Relaxed structures: In0.625Ga0.375As/AlAs0.4375Sb0.5625 on InP(110)

Each layer is strained to the substrate's lattice, and an alloy is one quasirandom cell.

A superlattice of the two layers (Al32As46Ga12In20Sb18), relaxed in r2SCAN:
128
Lattice="8.3226 0 0 0 11.77 0 0 0 33.7584" pbc="T T T"
As 2.183 4.363 1.046
As 6.136 4.365 1.025
As 2.087 10.19 1.007
In 0.004 5.811 1.12
Ga 4.152 5.81 1.097
As 6.239 10.202 1.077
In 0.008 11.741 1.089
In 4.155 11.75 1.179
As 8.32 1.427 3.25
In 6.202 2.945 3.243
As 4.163 7.11 3.201
In 2.121 8.72 3.19
In 6.202 8.724 3.239
In 2.118 2.934 3.258
As -0.001 7.229 3.319
As 4.163 1.316 3.424
As 2.079 4.561 5.328
As 6.243 4.564 5.316
Ga 0.002 5.914 5.37
Ga 4.16 5.901 5.357
As 2.184 10.179 5.393
As 6.138 10.187 5.425
In 0.001 11.649 5.363
Ga 4.159 11.635 5.406
As 4.158 1.334 7.349
As 0 7.394 7.343
As 0 1.451 7.436
In 2.117 2.948 7.382
In 6.203 2.942 7.362
As 4.159 7.292 7.435
Ga 2.113 8.72 7.387
Ga 6.208 8.718 7.404
As 2.077 10.085 9.437
As 6.245 10.086 9.449
As 2.186 4.427 9.529
As 6.135 4.43 9.5
In 0 5.879 9.516
Ga 4.16 5.864 9.503
In 0 11.663 9.521
In 4.16 11.651 9.527
As 4.163 7.11 11.643
As 8.32 1.418 11.657
In 2.121 2.941 11.694
In 6.201 2.949 11.66
In 2.115 8.707 11.672
In 6.206 8.716 11.685
As 4.164 1.295 11.757
As 8.32 7.213 11.777
As 2.083 4.524 13.799
As 6.241 4.524 13.763
Ga 0.002 5.887 13.827
Ga 4.16 5.888 13.794
As 2.181 10.215 13.818
As 6.142 10.217 13.836
In 0.006 11.675 13.793
Ga 4.154 11.666 13.78
As 4.142 1.285 15.785
In 6.219 2.874 15.79
As 0.016 7.404 15.795
As 4.147 7.362 15.824
Ga 2.093 8.792 15.824
Ga 6.231 8.773 15.834
As 0.016 1.37 15.948
In 2.101 2.943 15.885
Al 4.16 11.585 17.746
As 6.262 10.248 17.834
Al 4.053 6.021 17.916
Al 0.099 6.061 17.869
As 2.066 10.246 17.861
Al 0.009 11.675 17.894
As 2.059 4.579 17.959
Sb 6.254 4.566 17.975
Sb 4.129 1.453 19.812
Al 1.982 2.991 19.835
Al 6.241 8.81 19.841
As 0.057 1.429 19.868
As 0.033 7.499 19.882
As 4.125 7.5 19.896
Al 6.364 2.845 19.953
Al 2.079 8.91 19.954
Al 0.119 0.071 21.931
Al 0.005 6.084 21.901
Al 4.157 6.061 21.901
Sb 2.067 4.476 22.022
Sb 6.257 4.478 22.014
As 2.055 10.325 22.011
Sb 6.255 10.345 22.009
Al 4.032 11.766 21.993
Sb 0.039 1.472 24.193
Sb 4.119 1.473 24.186
Al 6.243 3.014 24.2
Sb 0.032 7.443 24.17
Sb 4.129 7.444 24.185
Al 2.066 9.073 24.167
Al 2.075 3.129 24.312
Al 6.255 8.98 24.285
As 2.065 10.319 26.322
As 6.264 10.329 26.337
Al 4.158 11.638 26.289
As 2.061 4.505 26.356
Sb 6.253 4.494 26.375
Al 0.107 5.986 26.373
Al 4.046 5.964 26.406
Al 0.012 11.72 26.37
As 0.053 1.437 28.343
Al 1.982 2.974 28.284
As 0.034 7.496 28.323
As 4.127 7.495 28.346
Al 6.243 8.806 28.281
Sb 4.131 1.462 28.362
Al 6.363 2.846 28.426
Al 2.079 8.907 28.375
Al 0.111 0.048 30.385
Sb 2.064 4.507 30.438
Al 0.001 6.106 30.352
Al 4.161 6.069 30.358
Sb 6.261 4.505 30.473
As 2.055 10.293 30.47
Sb 6.258 10.305 30.479
Al 4.041 11.721 30.495
Sb 4.144 1.511 32.621
Sb 0.017 1.56 32.568
Sb 0.018 7.444 32.619
Al 2.093 9.01 32.619
Al 2.102 3.124 32.707
Al 6.221 3.091 32.702
Sb 4.144 7.371 32.687
Al 6.23 8.941 32.758
